Relaxed structures: amorphous SiO2/HfO2 with an oxide layer of 75% In and 25% Y

Each slab has the added oxide between SiO2 below and HfO2 above. Learned potentials melted, quenched and relaxed it. DFT then relaxed only its middle, for up to 12 steps.

A slab (Hf24In6O108Si24Y2), relaxed in r2SCAN:
164
Lattice="10.5 0 0 0 10.5 0 0 0 29" pbc="T T F"
O 1.267 0.123 5.402
O 0.49 7.967 5.507
O 6.557 0.323 5.597
O 2.345 2.781 5.574
O 9.202 10.196 5.643
O 3.813 0.568 5.714
O 9.549 5.747 5.895
Si 2.338 1.19 6.032
O 5.148 8.707 6.003
Si 0.176 9.542 5.974
O 1.743 5.409 6.059
O 7.135 4.186 6.22
O 4.388 4.452 6.287
Si 0.481 6.482 6.293
O 7.004 6.656 6.316
Si 5.132 10.328 6.259
Si 2.765 4.144 6.429
Si 7.849 10.387 6.527
Si 8.097 5.47 6.596
Si 6.256 7.944 6.934
Si 5.749 4.013 7.111
O 7.51 8.94 7.198
O 1.971 1.234 7.615
O 0.181 9.492 7.589
O 5.652 2.505 7.665
O 7.8 0.941 7.789
O 5.297 0.058 7.885
O 0.517 6.892 7.866
O 2.685 3.723 8
O 8.501 5.274 8.171
O 5.387 7.601 8.265
Si 6.307 1.23 8.436
O 5.978 4.854 8.501
Si 2.272 2.344 8.745
Si 0.326 8.301 8.657
Si 7.335 5.278 9.305
O 0.845 2.718 9.428
O 9.515 8.277 9.605
O 1.607 8.466 9.651
O 3.278 1.834 9.915
O 7.124 6.774 9.897
Si 5.662 7.503 9.858
O 6.345 1.108 10.043
O 7.67 4.243 10.474
O 5.802 8.983 10.557
O 4.572 6.625 10.694
Si 0.546 3.338 10.889
Si 6.581 10.328 11.022
O 0.858 4.874 11.149
Si 9.336 8.899 11.092
O 8.133 9.952 11.126
Si 1.634 8.971 11.2
O 2.661 10.21 11.299
Si 2.814 1.301 11.384
O 9.591 2.908 11.403
O 0.194 9.675 11.477
O 1.517 2.289 11.801
Si 8.38 3.865 11.879
Si 4.873 5.689 12.039
O 4.499 4.133 12.1
O 9.17 7.723 12.201
O 6.455 5.846 12.283
O 1.887 7.747 12.261
O 6.159 0.365 12.508
O 3.619 1.632 12.725
In 0.318 6.14 12.748
O 8.927 5.105 12.84
O 7.519 3.053 12.957
In 7.424 7.323 13.213
O 4.453 9.147 13.306
O 4.195 6.343 13.399
Y 5.473 2.593 13.453
Hf 2.216 2.896 13.775
O 1.103 4.49 13.946
Si 5.687 9.982 13.852
Hf 3.018 8.075 14.115
O 6.911 9.029 14.351
O 1.571 9.255 14.599
In 7.963 4.538 14.687
O 10.381 6.757 14.784
O 5.304 0.674 14.918
O 1.345 1.607 14.891
O 3.654 3.624 14.859
O 6.784 6.348 14.952
O 6.095 3.855 15.135
Hf 4.69 5.335 15.193
O 2.859 6.561 15.485
In 0.075 8.583 15.773
In 0.864 5.164 15.921
O 4.339 8.576 15.988
O 9.315 4.402 16.195
O 9.701 0.922 16.321
Si 0.717 1.565 16.376
Y 6.634 7.751 16.607
In 4.46 0.097 16.751
O 0.99 3.08 17.013
O 8.807 8.358 17
O 4.905 6.058 17.055
O 1.451 8.471 17.309
O 1.538 0.707 17.477
Hf 3.301 7.467 17.474
O 6.572 9.9 17.478
O 1.929 5.833 17.594
O 7.305 2.477 17.687
O 7.446 5.818 17.804
Hf 8.463 0.751 17.943
Hf 8.604 4.089 18.068
O 3.609 9.466 18.373
O 4.877 1.054 18.629
Si 9.03 8.341 18.659
O 9.613 2.091 18.802
O 9.805 9.798 18.834
O 5.178 7.654 18.863
O 4.888 4.122 19.013
Hf 1.546 9.649 18.98
Hf 1.067 2.627 19.128
O 10.238 4.445 19.079
Hf 5.944 5.745 19.104
O 9.981 7.175 19.126
Hf 5.997 2.533 19.289
Hf 1.029 5.956 19.34
Hf 5.705 9.628 19.293
O 7.606 8.26 19.475
O 7.254 0.701 19.735
O 2.239 7.709 19.677
O 2.044 0.925 19.827
O 2.149 4.207 19.785
O 7.379 4.213 19.766
O 0.965 2.533 21.375
O 6.211 2.539 21.38
O 0.957 6.037 21.378
O 6.209 6.033 21.365
O 0.958 9.527 21.38
O 6.211 9.528 21.373
O 3.489 2.531 21.573
O 8.738 2.535 21.568
O 3.483 6.032 21.567
O 8.736 6.035 21.577
O 3.486 9.531 21.568
O 8.737 9.536 21.581
Hf 2.374 0.781 21.859
Hf 7.625 0.785 21.864
Hf 2.373 4.282 21.858
Hf 7.622 4.285 21.858
Hf 2.368 7.782 21.862
Hf 7.624 7.784 21.858
Hf 4.959 6.032 22.95
Hf 4.957 2.532 22.963
Hf 10.209 2.535 22.957
Hf 10.207 6.034 22.966
Hf 4.957 9.529 22.956
Hf 10.209 9.533 22.967
O 1.002 0.784 23.33
O 6.251 0.782 23.331
O 1.002 4.285 23.33
O 6.251 4.289 23.331
O 1.001 7.784 23.34
O 6.25 7.779 23.326
O 3.811 0.78 23.387
O 9.062 0.791 23.392
O 3.811 4.284 23.384
O 9.06 4.283 23.387
O 3.81 7.782 23.383
O 9.059 7.785 23.392

A slab (Hf24In6O108Si24Y2), relaxed in r2SCAN:
164
Lattice="10.5 0 0 0 10.5 0 0 0 29" pbc="T T F"
O 7.506 3.908 5.144
O 5.923 6.235 5.334
O 10.264 2.8 5.422
Si 8.931 3.667 5.931
Si 6.281 4.722 5.905
O 4.933 3.802 5.978
O 3.517 6.931 5.963
O 5.306 8.948 5.976
O 1.143 0.468 6.052
O 2.437 2.69 6.058
O 9.44 5.187 6.24
Si 5.055 7.336 6.2
O 4.754 1.205 6.27
Si 0.943 2.064 6.337
O 1.452 8.335 6.458
Si 3.985 2.627 6.607
O 1.377 5.684 6.783
Si 4.836 10.209 6.934
Si 2.263 7.018 6.966
Si 1.723 9.815 7.037
O 8.547 2.899 7.313
O 6.855 5.044 7.395
O 3.308 9.922 7.362
Si 10.419 5.594 7.462
O 5.298 7.05 7.787
O 0.447 2.175 7.907
O 3.798 2.827 8.211
O 10.167 6.987 8.238
O 5.816 10.239 8.24
Si 6.586 6.3 8.379
O 7.691 7.498 8.444
Si 9.658 3 8.492
O 2.628 7.058 8.547
O 1.031 9.946 8.459
O 10.247 4.505 8.644
Si 9.072 7.626 9.257
Si 4.378 2.468 9.73
O 9.486 9.114 9.706
Si 5.956 0.015 9.772
O 8.82 2.716 9.817
O 5.923 3.084 9.838
O 6.278 5.809 9.862
O 4.612 0.877 10.026
Si 0.609 9.573 10.008
Si 2.352 7.058 10.098
O 7.214 0.884 10.3
Si 7.341 2.487 10.437
O 1.073 8.016 10.427
O 6.195 9.095 10.529
O 2.136 5.574 10.682
O 8.859 6.769 10.662
O 3.642 7.791 10.779
O 2.313 10.138 10.837
O 3.355 2.85 10.928
O 0.091 0.231 11.2
O 0.715 3.362 11.543
In 1.741 1.579 11.579
Si 3.188 9.059 11.691
O 7.455 3.14 11.91
Si 1.394 4.753 11.884
Y 6.297 5.44 11.873
Si 6.024 9.228 12.126
Si 9.302 6.68 12.201
O 0.233 5.888 12.35
O 4.506 9.8 12.263
In 9.238 10.098 12.65
O 7.198 10.093 12.8
O 6 7.776 12.919
O 9.796 8.079 12.903
O 2.357 8.388 12.889
O 8.116 5.961 13.039
O 5.285 4.236 13.319
O 2.267 4.846 13.269
O 4.978 1.54 13.704
O 2.087 1.601 13.728
In 6.713 2.726 13.785
In 3.547 3.234 13.871
Hf 1.159 7.219 13.901
O 9.602 0.293 14.625
Si 5.845 8.034 14.575
O 5.075 9.429 14.792
Si 5.287 0.524 14.94
O 10.145 6.248 14.996
O 5.059 6.745 15.075
O 1.134 8.82 15.134
In 1.163 0.458 15.188
O 7.815 3.708 15.199
O 7.343 8.167 15.239
O 6.858 0.905 15.252
Y 7.997 5.941 15.364
O 2.104 6.466 15.565
O 0.345 3.273 15.928
O 4.184 3.568 15.987
O 4.206 0.926 16.082
Hf 8.173 9.986 16.183
Hf 0.662 5.235 16.434
Hf 9.067 2.936 16.606
Hf 3.971 6 16.639
Si 4.367 2.281 16.988
O 9.111 5.047 17.045
Hf 1.486 8.249 17.029
O 9.651 8.91 17.117
O 1.76 10.306 17.21
O 9.107 1.034 17.369
O 5.794 5.824 17.389
O 2.406 4.794 17.529
O 3.293 7.622 17.525
O 6.846 9.903 17.586
O 5.701 2.127 17.87
O 0.418 6.722 17.934
O 3.134 2.119 18.072
O 9.587 3.26 18.534
Hf 9.34 8.62 19.033
Hf 2.345 0.399 19.106
Hf 6.222 0.571 19.113
Hf 9.455 5.295 19.149
O 8.34 6.99 19.102
Hf 2.402 3.699 19.194
In 6.014 5.407 19.296
Hf 9.446 1.499 19.432
O 1.13 1.928 19.532
O 0.677 9.6 19.623
O 4.269 10.347 19.569
O 7.606 1.868 19.709
O 4.22 4.352 19.727
O 7.75 4.519 19.799
O 0.778 4.666 19.804
O 8.003 9.862 19.781
O 2.527 0.576 21.394
O 6.028 0.58 21.394
O 9.528 0.575 21.395
O 2.526 5.824 21.378
O 6.024 5.828 21.377
O 9.53 5.824 21.381
O 2.527 3.294 21.579
O 6.029 3.299 21.581
O 9.531 3.294 21.577
O 2.526 8.549 21.585
O 9.526 8.549 21.585
O 6.028 8.553 21.589
Hf 0.779 4.411 21.86
Hf 4.277 4.41 21.859
Hf 7.781 4.41 21.858
Hf 0.777 9.663 21.877
Hf 4.277 9.663 21.876
Hf 7.778 9.664 21.878
Hf 2.528 1.826 22.976
Hf 6.029 1.828 22.976
Hf 9.53 1.828 22.976
Hf 2.526 7.07 22.967
Hf 6.027 7.07 22.967
Hf 9.527 7.072 22.968
O 0.78 5.774 23.337
O 4.276 5.773 23.335
O 7.775 5.776 23.331
O 0.781 0.529 23.353
O 4.279 0.528 23.352
O 7.779 0.531 23.353
O 0.777 2.973 23.395
O 4.277 2.971 23.392
O 7.781 2.973 23.391
O 0.775 8.216 23.398
O 4.275 8.214 23.396
O 7.778 8.216 23.4

A slab (Hf24In6O108Si24Y2), relaxed in r2SCAN:
164
Lattice="10.5 0 0 0 10.5 0 0 0 29" pbc="T T F"
O 0.204 5.249 5.192
O 2.096 7.242 5.325
O 9.776 2.42 5.447
O 10 7.893 5.547
O 7.37 8.236 5.53
O 7.091 1.838 5.592
O 4.869 7.239 5.661
O 8.949 10.359 5.656
Si 0.604 6.722 5.812
Si 10.411 3.842 6.029
Si 8.625 1.405 6.078
Si 8.78 8.806 6.129
O 4.255 3.054 6.197
Si 3.409 7.758 6.17
O 3.461 9.398 6.194
Si 6.324 7.329 6.383
Si 5.748 2.313 6.48
O 1.421 3.504 6.612
O 7.015 5.874 6.572
O 9.135 4.276 6.941
O 5.224 0.851 7.001
Si 2.862 2.906 7.118
Si 3.783 0.12 7.225
O 2.651 1.291 7.188
O 6.499 3.457 7.352
Si 7.624 4.631 7.396
O 0.657 6.54 7.43
O 3.221 7.095 7.648
O 8.755 1.414 7.722
O 6.136 8.044 7.846
O 8.639 8.682 7.777
Si 1.826 6.92 8.471
O 3.176 3.6 8.577
Si 7.291 8.768 8.736
O 3.758 9.966 8.686
O 7.843 4.937 8.96
O 7.026 10.352 8.984
Si 8.378 0.782 9.137
O 1.529 8.379 9.052
O 9.754 0.027 9.569
O 1.991 5.746 9.597
Si 2.754 9.234 9.755
Si 2.496 4.224 9.903
O 8.127 1.913 10.23
O 7.73 8.291 10.229
O 1.3 3.226 10.412
Si 7.159 5.3 10.383
O 5.836 6.163 10.455
O 1.794 10.264 10.593
O 3.567 8.229 10.664
Si 0.196 10.299 10.857
O 3.588 4.337 11.104
O 6.899 3.888 11.167
O 8.345 5.924 11.332
Si 8.073 2.833 11.527
Si 8.342 8.901 11.624
O 10.003 9.017 11.607
Si 0.529 2.69 11.745
O 0.104 1.114 11.822
O 9.586 3.433 11.834
Y 4.25 6.623 11.775
O 4.388 0.926 12.002
O 7.753 10.31 12.075
In 3.718 2.838 12.517
Si 8.033 6.338 12.852
O 7.896 7.944 12.87
O 7.536 2.33 12.967
O 1.595 2.801 12.993
Si 4.43 10.416 13.234
O 4.134 8.782 13.274
O 2.953 5.774 13.411
O 6.725 5.667 13.534
O 9.371 6.039 13.715
In 7.777 0.502 14.002
O 3.089 0.327 14.175
O 4.786 3.097 14.248
O 5.679 0.151 14.297
In 6.745 3.754 14.279
O 1.271 7.409 14.597
Si 2.004 5.909 14.661
Hf 2.723 8.895 14.801
O 9.462 1.298 14.908
Y 1.174 1.484 14.865
O 0.757 4.877 14.98
Si 9.697 5.324 15.104
O 8.682 4.116 15.4
O 1.003 9.829 15.356
O 7.005 2.143 15.735
In 4.998 1.542 15.774
In 10.153 8.334 15.753
O 8.371 9.353 15.992
O 2.846 6.024 16.055
O 3.073 2.094 16.296
O 9.355 6.421 16.309
O 3.499 9.131 16.548
Hf 8.915 2.355 16.594
O 0.429 2.321 16.755
O 5.946 0.356 17.544
O 6.098 4.52 17.594
In 7.717 5.745 17.694
O 1.023 7.769 17.761
Hf 7.598 9.66 17.76
Hf 2.162 2.631 17.932
O 0.986 4.446 17.869
Hf 2.328 5.957 17.936
O 6.773 7.738 17.911
O 8.82 0.959 18.129
O 1.579 0.53 18.193
O 8.801 3.796 18.158
Hf 2.552 9.232 18.258
O 3.394 4.413 18.574
O 3.574 7.313 18.728
O 3.89 2.078 19.007
O 9.227 9.209 18.966
Hf 10.426 0.539 19.319
Hf 5.243 4.069 19.267
O 9.065 6.144 19.283
Hf 5.274 0.77 19.409
Hf 10.223 4.363 19.376
Hf 5.377 7.815 19.41
Hf 10.34 7.652 19.475
O 4.044 9.626 19.468
O 0.712 2.475 19.759
O 6.368 2.458 19.916
O 6.057 5.931 19.906
O 1.122 6.008 19.892
O 1.096 9.35 19.948
O 6.551 9.521 19.869
O 5.15 0.708 21.541
O 10.402 0.709 21.54
O 5.15 4.208 21.543
O 10.401 4.207 21.538
O 5.151 7.707 21.539
O 10.4 7.714 21.539
O 2.429 0.712 21.734
O 7.679 0.706 21.74
O 2.429 4.211 21.736
O 7.677 4.205 21.736
O 2.428 7.713 21.732
O 7.678 7.709 21.738
Hf 1.315 2.462 22.023
Hf 6.563 2.455 22.026
Hf 1.315 5.963 22.02
Hf 6.564 5.957 22.025
Hf 1.312 9.463 22.021
Hf 6.564 9.458 22.026
Hf 3.898 0.709 23.126
Hf 9.152 0.707 23.128
Hf 3.9 4.21 23.128
Hf 9.151 4.207 23.123
Hf 3.898 7.711 23.123
Hf 9.151 7.71 23.126
O 5.195 2.458 23.5
O 10.446 2.461 23.496
O 2.754 5.963 23.547
O 5.197 5.962 23.499
O 8.006 5.957 23.548
O 10.447 5.962 23.493
O 5.189 9.458 23.493
O 10.442 9.463 23.495
O 2.753 2.462 23.552
O 8.004 2.458 23.553
O 2.748 9.462 23.55
O 7.999 9.459 23.558

A slab (Hf24In6O108Si24Y2), relaxed in r2SCAN:
164
Lattice="10.5 0 0 0 10.5 0 0 0 29" pbc="T T F"
O 7.592 0.254 5.231
O 5.003 0.852 5.222
O 8.409 8.034 5.236
O 2.281 0.068 5.508
O 10.147 10.115 5.457
O 7.334 5.437 5.609
O 4.732 4.597 5.671
O 6.743 2.852 5.777
Si 8.635 9.6 5.759
Si 6.46 1.243 5.891
O 2.041 4.934 5.945
Si 3.574 0.929 6.02
O 3.147 2.494 5.975
O 9.927 5.965 6.041
Si 8.407 6.592 6.067
Si 6.264 4.363 6.226
Si 3.355 4.049 6.359
Si 0.918 10.482 6.406
Si 0.693 5.272 6.812
O 0.814 1.424 7.128
O 8.428 9.501 7.368
O 3.861 0.274 7.495
O 6.341 0.931 7.484
O 0.218 3.897 7.477
O 7.872 6.981 7.559
O 0.94 9.397 7.61
O 5.873 8.886 7.675
O 6.105 4.55 7.858
O 3.555 4.084 7.985
O 1.153 6.205 8.04
Si 7.405 8.448 8.063
Si 5.293 10.36 8.136
Si 0.314 2.493 8.218
O 9.287 2.164 8.611
Si 4.897 4.13 8.899
Si 0.797 9.471 9.222
Si 1.196 6.683 9.619
O 0.29 8.007 9.598
O 5.283 0.09 9.738
O 0.856 2.282 9.748
O 5.112 2.736 9.68
O 7.379 8.462 9.677
O 10.143 10.448 9.824
O 4.878 5.311 9.915
O 2.236 9.706 9.944
Si 9.855 1.525 10.005
O 2.757 6.901 10.007
Si 4.88 1.427 10.578
O 0.343 5.983 10.948
Si 4.077 6.317 10.86
O 3.316 1.281 10.982
Si 6.891 7.899 11.136
O 5.317 7.373 11.151
O 9.032 2.007 11.27
O 8.093 6.776 11.447
Si 2.642 10.365 11.374
Si 9.644 6.768 11.934
O 5.644 1.502 12.015
O 3.403 5.482 12.017
O 10.107 8.303 12.192
O 1.239 10.481 12.161
O 6.97 9.04 12.261
O 3.654 9.605 12.44
Si 9.42 1.906 12.846
Y 1.631 4.781 12.884
Si 0.077 9.642 12.957
O 0.314 2.676 13.145
O 9.456 0.284 13.163
O 9.773 5.862 13.304
O 3.121 2.885 13.447
O 5.606 4.634 13.44
In 5.698 10.086 13.371
Hf 5.022 2.783 13.548
O 8.207 2.429 13.788
O 2.075 6.836 13.947
In 2.875 8.802 14.266
O 0.755 9.213 14.354
O 5.47 1.205 14.722
In 1.679 2.214 14.829
Si 5.542 5.172 14.944
O 4.903 8.983 15.044
O 1.632 4.352 15.094
Hf 8.917 5.918 15.179
O 8.443 7.912 15.162
O 6.951 5.786 15.327
O 2.685 0.361 15.426
O 4.349 6.183 15.447
O 7.899 0.037 15.699
Hf 8.647 1.901 15.668
O 5.223 3.752 15.72
O 0.001 1.325 15.786
Hf 1.97 6.162 15.799
O 9.322 3.989 15.929
Si 8.082 9.038 16.234
O 0.032 6.585 16.36
O 2.718 8.128 16.478
Y 0.811 9.834 16.473
In 4.458 0.73 16.554
Hf 4.859 7.75 16.747
O 6.778 8.62 17.167
O 9.338 9.023 17.314
O 3.334 2.312 17.482
O 2.784 5.458 17.533
O 8.169 2.388 17.582
In 4.366 4.128 17.665
O 8.313 5.738 17.673
Hf 9.528 3.934 17.977
O 5.492 6.298 18.083
O 5.823 0.932 18.151
O 1.542 0.118 18.285
Hf 9.696 7.234 18.286
O 4.477 9.105 18.278
O 0.486 2.753 18.455
O 0.997 7.873 18.806
O 0.079 5.455 18.922
O 5.859 3.837 19.039
Hf 2.156 1.997 19.095
In 6.534 9.51 19.129
Hf 7.031 2.13 19.208
Hf 6.977 5.612 19.203
Hf 2.612 9.162 19.239
Hf 1.989 5.78 19.331
O 2.91 3.94 19.712
O 8.301 3.914 19.698
O 8.169 7.368 19.686
O 7.986 0.387 19.755
O 3.238 7.287 19.83
O 3.322 0.45 19.883
O 1.824 2.149 21.39
O 7.072 2.153 21.401
O 1.821 5.653 21.394
O 7.068 5.655 21.407
O 1.819 9.145 21.39
O 7.067 9.148 21.403
O 4.353 2.149 21.591
O 9.6 2.151 21.595
O 4.351 5.649 21.588
O 9.597 5.651 21.595
O 4.348 9.146 21.596
O 9.595 9.146 21.599
Hf 3.239 0.397 21.873
Hf 8.487 0.398 21.885
Hf 3.237 3.898 21.873
Hf 8.485 3.899 21.888
Hf 3.234 7.397 21.876
Hf 8.481 7.399 21.889
Hf 0.577 2.147 22.978
Hf 5.822 2.147 22.985
Hf 0.572 5.647 22.981
Hf 5.816 5.648 22.988
Hf 0.576 9.145 22.98
Hf 5.821 9.146 22.988
O 1.87 0.395 23.344
O 1.87 3.894 23.347
O 4.675 0.399 23.407
O 7.117 0.4 23.356
O 9.93 0.399 23.407
O 4.674 3.901 23.404
O 7.117 3.895 23.362
O 9.929 3.901 23.409
O 1.87 7.4 23.354
O 4.673 7.395 23.407
O 7.117 7.402 23.367
O 9.928 7.395 23.412

A slab (Hf24In6O108Si24Y2), relaxed in r2SCAN:
164
Lattice="10.5 0 0 0 10.5 0 0 0 29" pbc="T T F"
O 1.678 7.81 5.072
O 2.26 10.498 5.304
O 1.025 2.388 5.514
O 9.948 6.637 5.537
O 1.518 5.007 5.569
O 4.038 8.484 5.724
O 7.526 5.428 5.843
Si 2.509 8.99 5.83
Si 1.042 6.544 5.853
Si 2.102 1.363 6.18
O 3.497 2.172 6.17
O 5.747 3.474 6.244
O 5.216 6.1 6.204
O 5.687 0.768 6.33
Si 0.705 3.779 6.289
O 9.637 4.157 6.263
Si 9.001 5.64 6.391
Si 6.244 4.941 6.69
Si 4.938 7.596 6.732
Si 4.978 2.168 6.784
O 6.199 8.6 7.004
O 2.074 9.091 7.382
O 1.365 6.654 7.452
Si 6.011 10.142 7.471
O 1.629 1.094 7.728
O 0.963 3.523 7.891
O 8.922 6.267 7.883
O 7.383 0.137 8.139
O 4.189 7.248 8.1
O 9.574 1.588 8.188
O 6.573 4.87 8.297
O 4.911 2.234 8.427
Si 1.471 7.997 8.378
Si 0.591 2.062 8.531
O 4.709 10.22 8.496
O 10.448 8.305 8.805
Si 8.236 1.189 9.007
O 7.414 2.56 9.079
Si 9.154 7.297 9.106
Si 4.564 1.006 9.48
O 7.712 7.974 9.47
Si 6.95 3.984 9.612
Si 3.821 6.989 9.62
O 2.333 7.762 9.756
O 0.88 2.122 10.114
O 3.505 5.496 10.057
O 3.265 0.551 10.319
O 5.118 7.434 10.413
O 8.718 0.707 10.467
O 5.791 1.047 10.546
O 8.211 4.543 10.451
O 9.668 6.619 10.526
O 5.695 4.042 10.608
Si 6.656 7.81 10.73
O 3.29 3.101 10.784
Si 4.188 4.401 11.043
Si 1.774 2.755 11.346
Si 8.588 5.724 11.489
O 6.404 9.168 11.497
O 7.26 6.653 11.656
Y 0.696 8.105 11.803
Si 5.922 0.143 11.88
Si 3.003 0.288 11.931
Si 8.845 0.261 12.008
O 1.136 4.051 11.968
O 9.316 9.213 12.078
O 2.216 9.443 12.16
O 2.125 1.563 12.422
O 4.21 4.936 12.569
O 4.506 0.242 12.651
O 7.265 0.571 12.685
O 9.178 5.439 12.905
O 9.587 0.974 13.254
O 1.433 6.855 13.329
In 0.502 4.974 13.688
Si 4.737 4.813 14.108
O 5.349 3.329 14.341
O 5.738 6.027 14.499
In 8.421 10.193 14.528
O 0.747 3.236 14.741
O 3.439 4.922 15.145
In 2.386 6.93 15.185
O 3.935 8.265 15.185
O 7.452 8.599 15.351
Hf 5.734 7.69 15.621
O 6.926 0.719 15.676
O 0.739 5.787 15.75
In 2.467 2.932 15.838
In 9.707 2.536 15.886
Hf 5.996 2.431 15.961
O 7.754 3.423 16.027
O 9.506 0.484 16.137
O 4.025 1.582 16.29
O 1.189 1.783 17.105
O 5.685 6.617 17.358
O 5.483 3.919 17.49
O 2.481 6.812 17.477
O 5.707 9.238 17.454
Hf 7.643 10.365 17.489
O 9.74 3.901 17.562
O 2.406 4.186 17.632
Y 7.631 5.126 17.578
Hf 0.604 5.527 17.743
O 9.31 6.459 17.664
O 9.315 9.162 17.725
O 2.267 9.751 17.747
Hf 4.131 0.154 17.805
Hf 0.31 0.193 18.015
O 6.122 1.303 18.024
Hf 4.018 5.473 18.016
O 8.802 1.219 18.413
O 3.879 1.648 19.136
Hf 2.311 8.18 19.149
In 2.123 2.758 19.193
Hf 5.597 2.83 19.242
Hf 9.287 7.838 19.192
Hf 5.857 8.001 19.198
Hf 9.479 2.861 19.288
O 0.678 6.909 19.285
O 7.463 6.803 19.368
O 4.075 6.913 19.429
O 7.528 3.78 19.468
O 7.419 9.429 19.532
O 0.499 1.511 19.593
O 4.114 9.457 19.593
O 0.538 4.247 19.674
O 4.154 4.258 19.672
O 0.537 9.361 19.657
O 2.293 3.034 21.316
O 5.795 3.034 21.317
O 9.295 3.036 21.319
O 2.295 8.284 21.304
O 5.792 8.287 21.305
O 9.295 8.29 21.303
O 2.294 0.31 21.499
O 5.794 0.311 21.503
O 9.294 0.315 21.5
O 2.295 5.558 21.51
O 5.795 5.559 21.509
O 9.295 5.561 21.499
Hf 0.544 4.444 21.799
Hf 4.044 4.444 21.8
Hf 7.545 4.443 21.801
Hf 0.543 9.696 21.786
Hf 4.043 9.694 21.785
Hf 7.544 9.697 21.785
Hf 2.294 1.776 22.895
Hf 5.794 1.776 22.897
Hf 9.295 1.777 22.899
Hf 2.295 7.033 22.892
Hf 5.795 7.033 22.891
Hf 9.295 7.031 22.886
O 0.544 0.627 23.317
O 4.043 0.628 23.315
O 7.544 0.627 23.319
O 0.545 3.07 23.271
O 4.043 3.07 23.27
O 7.543 3.069 23.273
O 0.54 5.882 23.321
O 4.045 5.883 23.324
O 7.548 5.884 23.321
O 0.543 8.322 23.257
O 4.042 8.323 23.258
O 7.541 8.322 23.254

A slab (Hf24In6O108Si24Y2), relaxed in r2SCAN:
164
Lattice="10.5 0 0 0 10.5 0 0 0 29" pbc="T T F"
O 0.426 2.668 5.087
O 3.056 2.138 5.209
O 5.72 2.302 5.152
O 8.345 2.953 5.239
O 6.562 4.777 5.718
Si 6.883 3.196 5.847
Si 9.728 3.36 5.947
Si 4.426 1.811 6
Si 1.737 2.535 6.043
O 4.343 6.039 6.042
O 10.031 4.957 6.073
O 3.531 8.483 6.12
O 1.696 6.511 6.221
O 4.562 0.267 6.376
Si 3.181 6.99 6.622
O 1.871 3.975 6.811
Si 5.746 5.693 6.766
Si 0.891 5.282 6.913
O 1.403 1.349 7.119
Si 4.098 9.515 7.243
O 6.633 6.939 7.254
O 4.299 2.592 7.423
O 6.863 2.815 7.442
O 9.836 2.84 7.502
O 9.449 0.381 7.977
Si 0.095 1.511 8.074
O 5.412 4.876 8.128
O 5.341 8.984 8.132
Si 5.512 3.273 8.242
O 3.284 7.019 8.257
O 7.892 8.933 8.304
O 2.936 9.624 8.395
O 0.522 5.616 8.451
Si 6.588 8.017 8.459
Si 8.47 10.26 9.094
O 7.345 0.928 9.311
O 0.865 7.97 9.446
O 0.5 1.735 9.608
Si 4.17 6.917 9.71
Si 2.216 8.904 9.673
O 5.675 2.904 9.809
Si 0.307 6.47 9.79
O 5.871 7.276 9.762
O 9.216 6.087 10.071
Si 7.113 2.195 10.264
O 8.16 3.441 10.289
O 4.068 5.53 10.468
O 3.379 8.105 10.486
O 9.098 10.012 10.538
O 1.677 10.077 10.62
Si 1.048 1.011 10.945
Si 8.6 4.878 10.998
O 1.096 5.974 11.114
O 2.219 1.932 11.53
O 6.743 1.676 11.73
O 7.241 5.482 11.653
Y 5.182 4.502 11.88
O 10.433 0.814 12.098
O 9.722 4.479 12.096
O 6.106 9.447 12.064
O 8.945 8.252 12.173
Si 9.468 9.877 12.216
In 6.881 7.526 12.35
Si 0.645 5.204 12.49
Si 6.642 0.32 12.668
Si 2.544 2.71 12.896
O 1.772 4.117 12.86
O 4.137 2.921 12.953
O 8.232 0.116 13.152
O 5.33 6.149 13.345
O 0.084 9.405 13.519
O 0.489 6.134 13.771
O 6.003 0.95 14.013
In 9.708 7.603 14.099
O 2.219 1.863 14.265
O 7.636 7.535 14.31
In 0.909 0.325 14.742
Si 4.77 5.896 14.877
In 7.85 1.388 15.082
O 3.466 6.841 15.107
O 4.544 4.334 15.167
Y 4.471 2.228 15.271
O 8.941 3.089 15.352
O 9.593 0.428 15.882
O 5.892 6.324 16.044
O 5.637 9.255 16.041
Hf 7.135 7.995 16.138
O 2.397 10.207 16.074
In 3.658 8.526 16.166
O 9.384 8.164 16.296
O 6.322 1.723 16.436
O 9.384 5.675 16.519
Hf 9.241 3.811 17.059
Si 9.948 6.967 17.261
O 1.073 6.961 17.469
O 3.813 1.692 17.586
In 5.76 0.284 17.797
O 7.638 9.638 17.834
Hf 9.498 0.122 17.854
O 0.767 4.194 17.873
O 7.413 4.292 17.921
O 4.005 6.91 17.889
O 7.273 7.075 17.908
O 4.081 4.387 18.023
O 0.7 9.516 18.033
O 4.004 9.542 18.091
Hf 2.344 0.358 18.244
O 0.573 1.5 18.156
O 8.6 1.928 18.243
Hf 5.8 5.645 18.182
Hf 2.387 5.565 18.275
O 9.535 7.207 18.863
O 5.88 1.742 19.38
Hf 4.157 2.857 19.37
Hf 0.763 2.997 19.515
Hf 7.473 3.023 19.52
Hf 0.721 8.218 19.534
Hf 7.543 8.305 19.484
Hf 4.142 8.136 19.566
O 2.481 1.755 19.775
O 2.314 6.946 19.779
O 5.793 6.924 19.793
O 2.339 4.297 19.945
O 5.886 9.457 19.937
O 9.333 9.537 19.939
O 9.398 3.862 19.956
O 5.822 4.265 19.951
O 2.358 9.538 19.983
O 0.61 3.073 21.634
O 4.112 3.073 21.63
O 7.62 3.071 21.634
O 0.61 8.324 21.623
O 4.111 8.325 21.624
O 7.615 8.32 21.625
O 7.613 0.348 21.815
O 0.61 0.351 21.817
O 4.114 0.351 21.819
O 0.608 5.598 21.825
O 4.109 5.597 21.827
O 7.612 5.597 21.826
Hf 2.358 4.484 22.116
Hf 5.861 4.485 22.117
Hf 9.36 4.48 22.12
Hf 2.36 9.737 22.104
Hf 5.862 9.734 22.107
Hf 9.361 9.731 22.103
Hf 0.61 1.816 23.213
Hf 4.113 1.82 23.212
Hf 7.613 1.813 23.213
Hf 0.609 7.072 23.209
Hf 4.108 7.073 23.21
Hf 7.611 7.07 23.212
O 2.361 0.669 23.632
O 5.865 0.669 23.635
O 9.359 0.664 23.633
O 2.362 3.111 23.587
O 5.86 3.111 23.587
O 9.361 3.108 23.595
O 2.358 5.923 23.64
O 5.86 5.925 23.639
O 9.358 5.921 23.643
O 2.357 8.364 23.576
O 5.857 8.366 23.582
O 9.361 8.363 23.581
